Relaxed structures: Ta2CSb2

In Ta2CSb2, one Ta atom in 14 was replaced by Zr, Nb or W. All runs used one cell of 35 atoms, in which the atoms and the lattice relaxed.

Ta2CSb2 (R-3m), relaxed in rVV10:
{"group": "R-3m", "cell": {"a": 3.282, "c": 32.559}, "sites": [["C", "3a", 0, 0, 0], ["Sb", "6c", 0, 0, 0.2258], ["Ta", "6c", 0, 0, 0.3689]]}

Ta2CSb2 (R-3m), relaxed in HSE06+D3(BJ):
{"group": "R-3m", "cell": {"a": 3.184, "c": 30.973}, "sites": [["C", "3a", 0, 0, 0], ["Sb", "6c", 0, 0, 0.2222], ["Ta", "6c", 0, 0, 0.3704]]}

Zr substituting for Ta in Ta2CSb2 (R-3m), 1 in 14, relaxed in r2SCAN+D3(BJ):
{"group": "R3", "cell": {"a": 8.554, "c": 32.299}, "sites": [["C", "3a", 0, 0, 0.4277], ["C", "9b", 0.047, 0.8093, 0.0948], ["C", "9b", 0.1408, 0.4258, 0.4282], ["Sb", "3a", 0, 0, 0.2025], ["Sb", "3a", 0, 0, 0.6546], ["Sb", "9b", 0.0474, 0.8075, 0.3212], ["Sb", "9b", 0.0502, 0.7964, 0.8713], ["Sb", "9b", 0.1402, 0.4294, 0.2019], ["Sb", "9b", 0.1428, 0.4287, 0.6546], ["Ta", "3a", 0, 0, 0.0591], ["Ta", "9b", 0.0455, 0.8098, 0.4637], ["Ta", "9b", 0.0468, 0.8103, 0.7263], ["Ta", "9b", 0.1428, 0.4299, 0.7971], ["Ta", "9b", 0.1444, 0.4288, 0.0588], ["Zr", "3a", 0, 0, 0.8022]]}

Zr substituting for Ta in Ta2CSb2 (R-3m), 1 in 14, relaxed in rVV10:
{"group": "R3", "cell": {"a": 8.685, "c": 32.706}, "sites": [["C", "3a", 0, 0, 0.2865], ["C", "9b", 0.0482, 0.2409, 0.9528], ["C", "9b", 0.1425, 0.7136, 0.2861], ["Sb", "3a", 0, 0, 0.06], ["Sb", "3a", 0, 0, 0.5116], ["Sb", "9b", 0.0448, 0.2372, 0.1787], ["Sb", "9b", 0.0476, 0.2379, 0.7266], ["Sb", "9b", 0.1326, 0.7167, 0.5095], ["Sb", "9b", 0.1415, 0.7143, 0.06], ["Ta", "3a", 0, 0, 0.655], ["Ta", "9b", 0.0462, 0.2368, 0.584], ["Ta", "9b", 0.0491, 0.2378, 0.3219], ["Ta", "9b", 0.1432, 0.7126, 0.9173], ["Ta", "9b", 0.1436, 0.7136, 0.6545], ["Zr", "3a", 0, 0, 0.9127]]}

Zr substituting for Ta in Ta2CSb2 (R-3m), 1 in 14, relaxed in HSE06+D3(BJ):
{"group": "R3", "cell": {"a": 8.431, "c": 31.102}, "sites": [["C", "3a", 0, 0, 0.2865], ["C", "9b", 0.0482, 0.2405, 0.9527], ["C", "9b", 0.1424, 0.7135, 0.2861], ["Sb", "3a", 0, 0, 0.0637], ["Sb", "3a", 0, 0, 0.5079], ["Sb", "9b", 0.0448, 0.2374, 0.1752], ["Sb", "9b", 0.0473, 0.2377, 0.7302], ["Sb", "9b", 0.1316, 0.7166, 0.506], ["Sb", "9b", 0.1417, 0.7149, 0.0635], ["Ta", "3a", 0, 0, 0.6565], ["Ta", "9b", 0.0461, 0.2367, 0.5824], ["Ta", "9b", 0.0488, 0.2378, 0.3234], ["Ta", "9b", 0.1431, 0.7122, 0.9158], ["Ta", "9b", 0.1435, 0.7136, 0.6561], ["Zr", "3a", 0, 0, 0.911]]}

Nb substituting for Ta in Ta2CSb2 (R-3m), 1 in 14, relaxed in r2SCAN+D3(BJ):
{"group": "R3", "cell": {"a": 8.551, "c": 32.184}, "sites": [["C", "3a", 0, 0, 0.4285], ["C", "9b", 0.0473, 0.8092, 0.0953], ["C", "9b", 0.141, 0.4262, 0.4283], ["Nb", "3a", 0, 0, 0.7979], ["Sb", "3a", 0, 0, 0.2026], ["Sb", "3a", 0, 0, 0.6548], ["Sb", "9b", 0.0477, 0.8084, 0.8692], ["Sb", "9b", 0.049, 0.8097, 0.3213], ["Sb", "9b", 0.1417, 0.4287, 0.2024], ["Sb", "9b", 0.1427, 0.4287, 0.6548], ["Ta", "3a", 0, 0, 0.0595], ["Ta", "9b", 0.0475, 0.8103, 0.7264], ["Ta", "9b", 0.0479, 0.8099, 0.4642], ["Ta", "9b", 0.1427, 0.4286, 0.7976], ["Ta", "9b", 0.1444, 0.4285, 0.0593]]}

Nb substituting for Ta in Ta2CSb2 (R-3m), 1 in 14, relaxed in rVV10:
{"group": "R3", "cell": {"a": 8.685, "c": 32.568}, "sites": [["C", "3a", 0, 0, 0.4285], ["C", "9b", 0.0472, 0.8091, 0.0953], ["C", "9b", 0.141, 0.4263, 0.4283], ["Nb", "3a", 0, 0, 0.7977], ["Sb", "3a", 0, 0, 0.2029], ["Sb", "3a", 0, 0, 0.6545], ["Sb", "9b", 0.0477, 0.8088, 0.8695], ["Sb", "9b", 0.0488, 0.8098, 0.321], ["Sb", "9b", 0.1419, 0.4287, 0.2028], ["Sb", "9b", 0.1428, 0.4287, 0.6545], ["Ta", "3a", 0, 0, 0.0597], ["Ta", "9b", 0.0475, 0.8103, 0.7266], ["Ta", "9b", 0.048, 0.8099, 0.4641], ["Ta", "9b", 0.1426, 0.4286, 0.7974], ["Ta", "9b", 0.1444, 0.4286, 0.0595]]}

Nb substituting for Ta in Ta2CSb2 (R-3m), 1 in 14, relaxed in HSE06+D3(BJ):
{"group": "R3", "cell": {"a": 8.428, "c": 30.94}, "sites": [["C", "3a", 0, 0, 0.8571], ["C", "9b", 0.0473, 0.8092, 0.5239], ["C", "9b", 0.1414, 0.4267, 0.857], ["Nb", "3a", 0, 0, 0.2276], ["Sb", "3a", 0, 0, 0.0793], ["Sb", "3a", 0, 0, 0.6352], ["Sb", "9b", 0.0475, 0.8091, 0.3017], ["Sb", "9b", 0.049, 0.8098, 0.7459], ["Sb", "9b", 0.1419, 0.4286, 0.6351], ["Sb", "9b", 0.1426, 0.4287, 0.0793], ["Ta", "3a", 0, 0, 0.4867], ["Ta", "9b", 0.0476, 0.8102, 0.1536], ["Ta", "9b", 0.0479, 0.8098, 0.8942], ["Ta", "9b", 0.1426, 0.4285, 0.2276], ["Ta", "9b", 0.1441, 0.4285, 0.4865]]}

W substituting for Ta in Ta2CSb2 (R-3m), 1 in 14, relaxed in r2SCAN+D3(BJ):
{"group": "R3", "cell": {"a": 8.563, "c": 32.01}, "sites": [["C", "3a", 0, 0, 0.571], ["C", "9b", 0.048, 0.2395, 0.2379], ["C", "9b", 0.1428, 0.7142, 0.5712], ["Sb", "3a", 0, 0, 0.3453], ["Sb", "3a", 0, 0, 0.7975], ["Sb", "9b", 0.0454, 0.2375, 0.464], ["Sb", "9b", 0.0465, 0.2379, 0.012], ["Sb", "9b", 0.1434, 0.7163, 0.3452], ["Sb", "9b", 0.1471, 0.7141, 0.7988], ["Ta", "3a", 0, 0, 0.9402], ["Ta", "9b", 0.0482, 0.2385, 0.8688], ["Ta", "9b", 0.0488, 0.238, 0.607], ["Ta", "9b", 0.1425, 0.7147, 0.2022], ["Ta", "9b", 0.1437, 0.7144, 0.9401], ["W", "3a", 0, 0, 0.2046]]}

W substituting for Ta in Ta2CSb2 (R-3m), 1 in 14, relaxed in rVV10:
{"group": "R3", "cell": {"a": 8.695, "c": 32.396}, "sites": [["C", "3a", 0, 0, 0.2853], ["C", "9b", 0.0479, 0.2392, 0.9522], ["C", "9b", 0.1427, 0.7142, 0.2855], ["Sb", "3a", 0, 0, 0.0599], ["Sb", "3a", 0, 0, 0.5114], ["Sb", "9b", 0.0459, 0.2377, 0.1779], ["Sb", "9b", 0.0467, 0.2379, 0.7266], ["Sb", "9b", 0.1433, 0.7159, 0.0598], ["Sb", "9b", 0.1464, 0.714, 0.5127], ["Ta", "3a", 0, 0, 0.6544], ["Ta", "9b", 0.0482, 0.2385, 0.5833], ["Ta", "9b", 0.0487, 0.238, 0.3211], ["Ta", "9b", 0.1425, 0.7146, 0.9166], ["Ta", "9b", 0.1436, 0.7144, 0.6543], ["W", "3a", 0, 0, 0.9189]]}

W substituting for Ta in Ta2CSb2 (R-3m), 1 in 14, relaxed in HSE06+D3(BJ):
{"group": "R3", "cell": {"a": 8.44, "c": 30.781}, "sites": [["C", "3a", 0, 0, 0.2852], ["C", "9b", 0.0481, 0.2394, 0.9522], ["C", "9b", 0.1429, 0.7144, 0.2855], ["Sb", "3a", 0, 0, 0.0635], ["Sb", "3a", 0, 0, 0.5078], ["Sb", "9b", 0.0452, 0.2375, 0.1743], ["Sb", "9b", 0.0462, 0.2379, 0.7303], ["Sb", "9b", 0.1427, 0.7155, 0.0635], ["Sb", "9b", 0.1469, 0.7139, 0.5091], ["Ta", "3a", 0, 0, 0.6559], ["Ta", "9b", 0.0483, 0.2387, 0.5817], ["Ta", "9b", 0.0487, 0.2379, 0.3226], ["Ta", "9b", 0.1424, 0.7147, 0.915], ["Ta", "9b", 0.1436, 0.7145, 0.6558], ["W", "3a", 0, 0, 0.9175]]}
